Relaxed structures from a DFT study of the gas-phase reaction Si(OCH3)3(CH2CH2CH3) + Si(CH3)(OSiH3)3 → Si(CH3)(OCH3)2(CH2CH2CH3) + Si(OCH3)(OSiH3)3; second reactant: a molecular model of a methyl, surface modeled: a low-k organosilicate

They can include metastable forms and fragments. Learned potentials proposed many of the starting structures.

A free molecule (6 C, 16 H, 2 O and 1 Si atoms, singlet), relaxed in ωB97X-D3(BJ):
25
pbc="F F F"
C 1.049 -0.434 -2.547
H 1.914 0.246 -2.475
H 0.14 0.176 -2.415
H 1.035 -0.847 -3.568
C 1.139 -1.543 -1.497
H 2.034 -2.157 -1.696
H 0.278 -2.225 -1.614
C 1.184 -1.02 -0.053
H 2.054 -0.354 0.087
H 1.338 -1.858 0.65
Si -0.353 -0.134 0.521
C -1.92 -1.021 0.066
H -2.801 -0.5 0.472
H -2.036 -1.067 -1.028
H -1.918 -2.052 0.456
O -0.521 1.377 -0.127
C 0.495 2.354 -0.006
H 1.33 2.15 -0.699
H 0.07 3.339 -0.258
H 0.899 2.401 1.021
O -0.167 -0.007 2.158
C -1.12 0.659 2.965
H -2.074 0.105 3.002
H -1.326 1.679 2.594
H -0.723 0.733 3.989

The reactants' complex (7 C, 28 H, 6 O and 5 Si atoms, singlet), relaxed in ωB97X-D3(BJ):
46
pbc="F F F"
C 1.212 4.497 0.42
H 2.308 4.606 0.476
H 0.845 4.317 1.444
H 0.793 5.456 0.075
C 0.823 3.344 -0.504
H -0.277 3.277 -0.556
H 1.154 3.565 -1.534
C 1.4 1.993 -0.058
H 2.503 2.036 -0.047
H 1.1 1.764 0.978
Si 0.887 0.575 -1.132
O 1.682 -0.744 -0.585
C 1.856 -1.939 -1.331
H 1.374 -2.776 -0.804
H 1.422 -1.863 -2.341
H 2.934 -2.152 -1.426
O -0.732 0.296 -1.135
C -1.659 0.945 -1.992
H -1.194 1.226 -2.949
H -2.495 0.255 -2.188
H -2.063 1.85 -1.507
O 1.256 0.858 -2.713
C 2.578 1.159 -3.119
H 2.597 1.253 -4.215
H 3.284 0.363 -2.823
H 2.927 2.112 -2.683
C 1.27 -2.223 2.448
H 1.488 -1.828 3.452
H 1.996 -1.801 1.739
H 1.39 -3.317 2.474
Si -0.436 -1.766 1.94
O -1.538 -2.285 3.043
Si -2.783 -3.348 2.959
H -3.511 -3.314 4.251
H -2.284 -4.725 2.706
H -3.712 -2.969 1.861
O -0.576 -0.143 1.856
Si -1.861 0.875 1.787
H -2.339 1.159 3.165
H -1.441 2.151 1.163
H -2.98 0.284 1.012
O -0.819 -2.471 0.521
Si -1.853 -2.585 -0.742
H -2.458 -3.943 -0.705
H -1.123 -2.438 -2.022
H -2.944 -1.586 -0.659
